Relaxed structures from a DFT study of Si on As's site at the Ga core of the 30° Shockley partial in GaAs (F-43m)

They can include metastable forms and reference structures, such as a clean host or a free molecule. Learned potentials proposed many of the starting structures, and made any amorphous part.

The defect in the dipole's cell (As287Ga288Si, charge +1), relaxed in r2SCAN:
576
Lattice="21.4436 -19.6645 0.9696 20.3312 19.6645 -0.8532 0 0 16.0337" pbc="T T T"
Ga 12.508 6.873 -0.268
As 12.534 9.327 -0.287
Ga 28.724 10.226 -0.29
As 17.197 6.128 -0.172
As 24.145 6.133 -0.16
Ga 26.45 6.95 -0.216
As 26.425 9.398 -0.211
Ga 14.856 10.179 -0.192
Ga 21.807 10.211 -0.151
Ga 17.256 3.679 -0.118
Ga 19.514 6.942 -0.147
As 19.493 9.394 -0.147
As 14.906 12.638 -0.142
As 21.812 12.664 -0.107
Ga 17.228 13.475 -0.092
Ga 24.12 13.482 -0.143
As 24.144 15.934 -0.064
As 17.338 15.929 0.024
Ga 19.643 16.778 0.021
As 12.967 -0.461 0.142
Ga 15.211 0.409 0.05
Ga 26.794 -2.83 0.204
Ga 12.985 -2.921 0.286
Ga 10.732 -6.307 0.47
As 10.757 -3.899 0.478
As 8.394 -7.006 0.598
Ga 31.719 -6.234 0.565
Ga 6.106 -2.902 0.726
Ga 34.163 -2.868 0.905
As 6.144 -0.428 0.866
Ga 3.908 0.443 0.974
As 41.242 -0.421 1.114
Ga 38.953 0.416 1.175
As 4.223 2.885 1.21
As 34.203 -0.405 1.286
Ga 6.583 3.683 1.273
As 6.639 6.141 1.375
Ga 34.501 3.75 1.499
As 34.53 6.19 1.531
As 32.203 2.986 1.643
Ga 8.985 6.918 1.567
As 11.428 2.801 1.691
Ga 29.91 6.998 1.658
As 29.893 9.435 1.688
Ga 11.35 10.195 1.67
As 9.583 -0.626 1.766
As 30.074 -0.414 1.843
Ga 13.748 3.652 1.815
Ga 27.667 3.695 1.82
As 13.702 6.1 1.76
As 27.619 6.146 1.774
Ga 16.025 6.93 1.827
Ga 22.985 6.945 1.847
As 16.018 9.384 1.826
As 22.96 9.395 1.848
Ga 25.268 10.211 1.803
As 25.264 12.659 1.842
As 18.425 2.857 1.909
As 25.371 2.869 1.885
Ga 20.734 3.677 1.91
As 20.675 6.127 1.864
Ga 18.339 10.205 1.864
As 18.361 12.66 1.916
Ga 20.677 13.487 1.917
As 23.199 -0.416 2.024
Ga 25.489 0.421 1.976
As 20.743 15.941 2.017
Ga 23.049 16.778 1.98
Ga 30.397 -2.843 2.07
As 16.269 -0.418 2.112
Ga 11.765 0.389 2.078
Ga 18.563 0.41 2.061
As 18.738 -16.786 2.214
Ga 21.05 -15.956 2.182
As 21.027 -3.687 2.179
As 28.066 -3.69 2.187
Ga 16.4 -2.869 2.212
Ga 23.33 -2.866 2.17
As 21.111 -13.501 2.254
Ga 16.503 -12.669 2.312
Ga 23.43 -12.685 2.265
As 16.504 -10.221 2.334
As 23.453 -10.228 2.29
Ga 18.812 -9.408 2.291
Ga 25.779 -9.42 2.332
As 18.787 -6.956 2.272
As 25.774 -6.96 2.297
Ga 21.096 -6.14 2.253
As 14.112 -3.707 2.305
Ga 32.201 0.64 2.329
Ga 14.156 -6.161 2.351
Ga 28.104 -6.151 2.353
Ga 9.557 -3.013 2.41
As 30.457 -10.269 2.496
Ga 11.879 -9.442 2.464
As 11.863 -7 2.495
As 32.842 -7.002 2.627
Ga 7.236 -6.2 2.618
As 7.253 -3.756 2.677
Ga 35.177 -6.184 2.809
Ga 7.498 0.413 2.752
As 35.258 -3.727 2.92
Ga 37.6 -2.895 2.982
As 2.843 -0.422 2.986
Ga 0.561 0.424 3.049
As 37.809 -0.439 3.162
Ga 35.525 0.359 3.251
As 7.798 2.826 3.266
As 35.623 2.851 3.454
Ga 10.171 3.581 3.616
As 10.167 6.067 3.607
Ga 33.382 6.989 3.554
Ga 31.09 3.843 3.654
As 31.053 6.257 3.661
Ga 12.499 6.912 3.732
As 12.508 9.385 3.705
Ga 28.739 10.225 3.713
As 28.846 2.852 3.788
As 17.192 6.121 3.846
As 24.155 6.134 3.843
Ga 26.457 6.964 3.779
As 26.431 9.41 3.791
Ga 14.839 10.206 3.816
Ga 28.914 0.365 3.882
As 14.926 2.846 3.861
As 21.906 2.859 3.918
Ga 17.249 3.668 3.899
Ga 24.204 3.683 3.882
Ga 19.511 6.939 3.867
As 19.495 9.393 3.868
Ga 21.81 10.214 3.862
As 14.863 12.668 3.866
As 21.825 12.669 3.908
Ga 17.194 13.483 3.92
Ga 24.136 13.493 3.868
As 26.624 -0.419 3.998
Ga 22.04 0.41 4.016
As 17.254 15.939 4.027
As 24.193 15.949 3.951
Ga 19.58 16.776 4.027
As 19.753 -0.418 4.051
Ga 15.051 0.404 4.09
As 22.19 -16.78 4.181
Ga 17.585 -15.964 4.234
Ga 24.518 -15.952 4.191
As 17.567 -3.695 4.21
As 24.537 -3.693 4.177
Ga 19.861 -2.869 4.169
Ga 26.858 -2.861 4.172
As 12.728 -0.44 4.2
As 17.643 -13.505 4.299
As 24.588 -13.497 4.273
Ga 19.954 -12.684 4.266
Ga 26.92 -12.687 4.337
As 19.968 -10.228 4.292
Ga 22.285 -9.413 4.289
As 15.328 -6.967 4.34
As 22.268 -6.957 4.264
Ga 17.63 -6.145 4.277
Ga 24.587 -6.147 4.282
As 31.682 -3.591 4.265
Ga 12.937 -2.888 4.298
As 13.051 -10.242 4.435
As 26.955 -10.224 4.354
Ga 15.351 -9.414 4.35
As 29.305 -6.934 4.401
Ga 29.29 -9.413 4.467
Ga 10.674 -6.143 4.487
Ga 31.636 -6.075 4.533
As 10.637 -3.665 4.501
As 8.387 -6.993 4.604
Ga 6.178 -2.9 4.733
As 6.421 -0.437 4.824
Ga 32.261 0.651 4.815
Ga 34.053 -2.848 4.88
Ga 4.096 0.419 4.948
As 41.164 -0.423 5.142
Ga 38.879 0.416 5.216
As 4.253 2.875 5.21
As 34.376 -0.431 5.275
Ga 6.6 3.677 5.267
As 6.65 6.14 5.372
Ga 34.515 3.753 5.472
As 34.537 6.192 5.537
As 32.23 2.972 5.606
Ga 8.99 6.929 5.569
As 11.386 2.785 5.721
Ga 29.905 7.006 5.69
As 29.892 9.441 5.706
Ga 11.33 10.262 5.666
Ga 13.722 3.649 5.83
Ga 27.657 3.702 5.761
As 13.678 6.115 5.768
As 27.614 6.152 5.767
Ga 16.01 6.935 5.835
Ga 22.99 6.942 5.848
As 16 9.394 5.831
Ga 25.27 10.206 5.809
As 30.225 -0.337 5.87
As 18.434 2.854 5.914
As 25.367 2.865 5.882
Ga 20.739 3.675 5.914
As 20.681 6.124 5.87
As 22.964 9.391 5.855
Ga 18.327 10.209 5.87
As 18.345 12.665 5.919
As 25.264 12.652 5.855
Ga 20.666 13.489 5.919
As 23.179 -0.419 6.039
Ga 18.581 0.407 6.028
Ga 25.463 0.413 5.985
As 20.719 15.944 6.009
Ga 23.036 16.784 5.97
Ga 23.332 -2.868 6.15
As 16.296 -0.429 6.057
As 18.721 -16.786 6.226
Ga 21.037 -15.955 6.194
As 21.028 -3.69 6.181
As 28.06 -3.662 6.224
Ga 16.401 -2.879 6.203
Ga 30.377 -2.771 6.164
As 21.105 -13.5 6.264
Ga 16.508 -12.667 6.317
Ga 23.425 -12.678 6.275
As 16.506 -10.219 6.347
As 23.453 -10.222 6.299
Ga 18.815 -9.407 6.301
Ga 25.779 -9.412 6.344
As 18.789 -6.955 6.285
As 25.774 -6.951 6.307
Ga 14.162 -6.165 6.344
Ga 21.1 -6.142 6.262
As 14.113 -3.714 6.282
Ga 11.624 0.383 6.274
Ga 11.879 -9.445 6.438
As 11.867 -7.005 6.436
Ga 28.1 -6.128 6.368
As 30.455 -10.257 6.503
As 32.785 -6.918 6.609
Ga 7.234 -6.213 6.636
Ga 9.529 -3.009 6.627
As 7.234 -3.774 6.722
Ga 35.132 -6.148 6.827
As 35.158 -3.687 6.936
As 2.875 -0.414 6.924
Ga 37.522 -2.879 6.998
Ga 0.585 0.422 7.006
Ga 7.355 0.437 6.953
As 37.712 -0.418 7.213
As 9.518 -0.616 7.259
Ga 35.423 0.451 7.325
As 7.762 2.857 7.295
As 35.601 2.906 7.473
Ga 10.151 3.605 7.639
Ga 31.089 3.738 7.638
As 10.157 6.087 7.618
Ga 33.377 6.997 7.559
As 31.073 6.187 7.66
Ga 12.485 6.952 7.737
As 12.483 9.438 7.713
Ga 28.726 10.225 7.723
Ga 28.942 0.52 7.781
As 28.794 2.944 7.779
As 17.2 6.128 7.845
As 24.148 6.131 7.85
Ga 26.45 6.952 7.782
As 26.427 9.398 7.798
Ga 14.826 10.225 7.821
As 14.95 2.844 7.856
As 21.904 2.855 7.925
Ga 17.259 3.679 7.899
Ga 24.203 3.682 7.883
Ga 19.517 6.942 7.869
As 19.495 9.393 7.869
Ga 21.81 10.209 7.865
As 14.842 12.689 7.871
As 21.814 12.662 7.909
Ga 17.18 13.494 7.923
Ga 24.122 13.48 7.873
As 26.671 -0.389 7.976
Ga 22.003 0.405 8.025
As 17.224 15.949 8.026
As 24.15 15.933 7.951
Ga 19.569 16.781 8.028
Ga 26.78 -2.84 8.144
As 19.71 -0.418 8.063
Ga 15.212 0.407 8.067
As 22.195 -16.783 8.18
Ga 17.583 -15.957 8.249
Ga 24.525 -15.955 8.189
As 17.551 -3.691 8.217
As 24.49 -3.69 8.18
Ga 19.848 -2.867 8.17
As 12.968 -0.461 8.159
As 17.641 -13.501 8.31
As 24.59 -13.499 8.273
Ga 19.953 -12.683 8.277
Ga 26.924 -12.697 8.341
As 19.971 -10.227 8.301
Ga 22.287 -9.412 8.3
As 22.273 -6.956 8.276
Ga 17.619 -6.143 8.286
Ga 24.593 -6.147 8.295
As 31.654 -3.58 8.349
Ga 12.987 -2.921 8.303
As 13.031 -10.22 8.443
As 26.952 -10.231 8.363
Ga 15.34 -9.413 8.359
As 15.313 -6.962 8.35
As 29.291 -6.939 8.414
Ga 29.286 -9.42 8.481
Ga 10.734 -6.307 8.486
As 10.76 -3.898 8.495
As 8.397 -7.007 8.613
Ga 31.608 -6.074 8.591
Ga 6.11 -2.899 8.741
As 6.145 -0.426 8.881
Ga 34.017 -2.786 8.96
Ga 3.908 0.445 8.991
As 41.222 -0.421 9.13
Ga 38.932 0.412 9.193
As 4.225 2.887 9.227
As 34.193 -0.352 9.304
Ga 6.585 3.689 9.291
As 6.641 6.148 9.394
Ga 34.495 3.753 9.513
As 34.53 6.193 9.547
Ga 8.987 6.931 9.588
Ga 29.982 -2.613 9.744
As 11.428 2.805 9.704
As 32.188 3.008 9.662
As 13.697 6.118 9.746
Ga 29.911 7.004 9.671
As 29.895 9.44 9.704
Ga 11.316 10.304 9.699
As 9.585 -0.625 9.784
Ga 13.745 3.664 9.816
Ga 27.646 3.73 9.807
As 27.612 6.171 9.779
Ga 16.021 6.942 9.833
As 16.008 9.398 9.824
Ga 25.273 10.206 9.817
As 29.992 -0.24 9.867
As 18.43 2.854 9.923
As 25.362 2.877 9.89
Ga 20.739 3.674 9.923
As 20.68 6.124 9.878
Ga 22.99 6.941 9.86
As 22.965 9.392 9.862
Ga 18.332 10.213 9.87
As 18.35 12.668 9.913
As 25.268 12.655 9.856
Ga 20.669 13.488 9.923
As 23.185 -0.412 10.028
Ga 25.468 0.43 9.959
As 20.727 15.943 10.003
Ga 23.039 16.777 9.98
As 16.274 -0.421 10.126
Ga 11.767 0.392 10.093
Ga 18.567 0.407 10.073
As 18.729 -16.788 10.23
Ga 21.043 -15.957 10.198
As 21.01 -3.69 10.183
As 27.91 -3.699 10.239
Ga 16.405 -2.872 10.226
Ga 23.304 -2.861 10.161
As 21.108 -13.502 10.271
Ga 16.503 -12.669 10.328
Ga 23.428 -12.686 10.283
As 23.451 -10.228 10.309
Ga 18.812 -9.409 10.307
As 18.787 -6.957 10.288
As 25.773 -6.958 10.327
Ga 21.096 -6.142 10.267
As 14.116 -3.707 10.321
As 16.504 -10.22 10.351
Ga 25.777 -9.421 10.358
Ga 14.158 -6.16 10.367
Ga 28.113 -6.172 10.402
Ga 9.56 -3.012 10.427
Ga 32.202 0.669 10.352
As 30.453 -10.252 10.52
Ga 11.88 -9.44 10.48
As 11.865 -6.999 10.512
Ga 7.239 -6.201 10.633
As 32.754 -6.854 10.699
As 7.257 -3.757 10.691
Ga 35.121 -6.13 10.842
Ga 7.498 0.412 10.768
As 35.117 -3.673 10.999
Ga 37.506 -2.885 11.017
As 2.837 -0.423 10.998
Ga 0.554 0.423 11.062
As 37.793 -0.434 11.188
Ga 35.516 0.372 11.293
As 7.798 2.825 11.282
As 35.615 2.86 11.474
Ga 10.171 3.579 11.631
As 10.168 6.063 11.621
Ga 33.384 6.994 11.572
Ga 31.088 3.865 11.676
As 31.052 6.274 11.681
Ga 12.503 6.906 11.723
As 12.513 9.373 11.685
Ga 28.739 10.226 11.731
As 28.809 2.954 11.798
Ga 26.458 6.963 11.802
As 26.432 9.409 11.811
Ga 14.839 10.208 11.819
Ga 28.801 0.513 11.887
As 14.927 2.847 11.863
As 21.908 2.859 11.936
Ga 17.251 3.668 11.909
Ga 24.204 3.685 11.9
As 17.192 6.121 11.851
As 24.155 6.135 11.861
Ga 19.512 6.939 11.877
As 19.494 9.393 11.873
Ga 21.81 10.212 11.872
As 14.871 12.671 11.856
As 21.824 12.668 11.913
Ga 17.2 13.487 11.925
Ga 24.136 13.489 11.878
As 26.563 -0.379 12.011
Ga 22.04 0.411 12.034
As 17.274 15.943 12.011
As 24.189 15.947 11.953
Ga 19.592 16.777 12.019
As 19.754 -0.418 12.068
Ga 15.054 0.404 12.101
As 22.187 -16.781 12.195
Ga 24.516 -15.953 12.207
As 17.568 -3.694 12.228
As 24.448 -3.696 12.189
Ga 19.863 -2.868 12.188
Ga 26.712 -2.815 12.201
As 12.731 -0.44 12.215
Ga 17.581 -15.962 12.251
As 17.641 -13.505 12.316
As 24.586 -13.498 12.29
Ga 19.952 -12.685 12.283
As 19.965 -10.229 12.31
Ga 22.28 -9.415 12.308
As 22.26 -6.96 12.284
Ga 24.578 -6.152 12.309
Ga 17.63 -6.145 12.294
Ga 12.94 -2.888 12.315
Ga 26.919 -12.689 12.357
As 26.955 -10.225 12.379
Ga 15.353 -9.413 12.367
As 15.328 -6.966 12.356
As 13.053 -10.238 12.452
Ga 29.291 -9.414 12.499
As 29.336 -6.935 12.451
Ga 10.674 -6.143 12.504
As 10.639 -3.665 12.519
As 8.387 -6.992 12.622
Ga 6.175 -2.903 12.743
Ga 31.673 -6.085 12.809
As 6.419 -0.439 12.838
Ga 32.263 0.652 12.832
Ga 4.094 0.415 12.96
Ga 34.106 -2.854 13.141
As 41.166 -0.423 13.157
Ga 38.881 0.418 13.237
As 4.25 2.871 13.224
As 34.379 -0.414 13.329
Ga 6.597 3.669 13.283
As 6.647 6.128 13.389
Ga 34.512 3.753 13.498
As 32.222 2.974 13.623
As 34.535 6.192 13.557
Ga 8.987 6.908 13.588
Si 31.948 -3.819 13.693
As 11.385 2.78 13.735
Ga 29.904 7.01 13.716
As 29.891 9.445 13.727
Ga 11.383 10.106 13.713
Ga 30.005 -2.56 13.845
As 30.128 -0.185 13.825
Ga 13.725 3.638 13.836
Ga 27.65 3.714 13.82
As 13.682 6.097 13.765
As 27.611 6.161 13.802
Ga 16.012 6.925 13.843
As 16.008 9.383 13.831
Ga 25.269 10.204 13.829
As 18.433 2.856 13.93
As 25.359 2.877 13.912
Ga 20.74 3.675 13.933
As 20.679 6.126 13.886
Ga 22.989 6.942 13.868
As 22.961 9.392 13.871
Ga 18.333 10.204 13.878
As 18.359 12.66 13.92
As 25.26 12.651 13.872
Ga 20.676 13.488 13.928
Ga 18.584 0.408 14.048
Ga 25.443 0.431 14.027
As 20.735 15.944 14.007
Ga 23.047 16.781 13.977
As 16.297 -0.425 14.073
As 23.167 -0.416 14.067
As 18.721 -16.784 14.241
Ga 21.037 -15.954 14.209
As 21.016 -3.689 14.21
As 27.897 -3.66 14.218
Ga 16.405 -2.876 14.222
Ga 23.315 -2.864 14.198
As 21.104 -13.499 14.281
Ga 16.506 -12.668 14.335
Ga 23.424 -12.678 14.292
As 23.45 -10.222 14.317
Ga 18.812 -9.407 14.32
As 18.785 -6.955 14.303
As 25.77 -6.948 14.334
Ga 21.093 -6.141 14.283
As 14.116 -3.713 14.3
Ga 11.624 0.379 14.289
As 16.505 -10.219 14.364
Ga 25.776 -9.412 14.365
Ga 14.162 -6.164 14.362
Ga 28.103 -6.14 14.388
As 30.466 -10.286 14.524
Ga 11.879 -9.444 14.456
As 11.867 -7.004 14.454
Ga 9.525 -3.011 14.643
As 32.903 -7.135 14.684
Ga 7.231 -6.213 14.652
As 7.228 -3.774 14.737
Ga 35.202 -6.197 14.861
As 2.88 -0.417 14.939
As 35.402 -3.734 15.004
Ga 37.682 -2.878 15.042
Ga 0.593 0.423 15.019
Ga 7.35 0.431 14.969
As 37.73 -0.414 15.239
As 9.516 -0.618 15.274
As 7.758 2.848 15.311
Ga 35.431 0.453 15.366
As 35.608 2.906 15.496
As 10.16 6.065 15.637
Ga 33.375 6.995 15.579
Ga 10.148 3.59 15.656
Ga 31.091 3.729 15.667
As 31.072 6.18 15.68
As 28.805 2.913 15.824
Ga 28.94 0.476 15.888
As 14.946 2.845 15.874
As 21.902 2.857 15.95
Ga 24.202 3.685 15.918
As 26.66 -0.39 16.009
As 19.71 -0.415 16.088
Ga 22.005 0.407 16.06
As 22.197 -16.782 16.194
Ga 24.525 -15.956 16.204
As 17.551 -3.688 16.241
As 24.501 -3.687 16.219
Ga 19.85 -2.865 16.202
Ga 17.589 -15.956 16.267
As 17.643 -13.5 16.328
As 24.59 -13.501 16.289
Ga 19.953 -12.682 16.294
As 19.97 -10.227 16.319
Ga 22.284 -9.412 16.318
As 22.266 -6.956 16.293
Ga 17.617 -6.141 16.305
Ga 24.583 -6.143 16.317
As 31.897 -3.784 16.26
Ga 26.925 -12.701 16.356
As 26.958 -10.235 16.377
Ga 15.339 -9.413 16.377
As 15.312 -6.962 16.368
As 29.328 -6.945 16.427
As 13.03 -10.221 16.461
Ga 29.294 -9.424 16.489
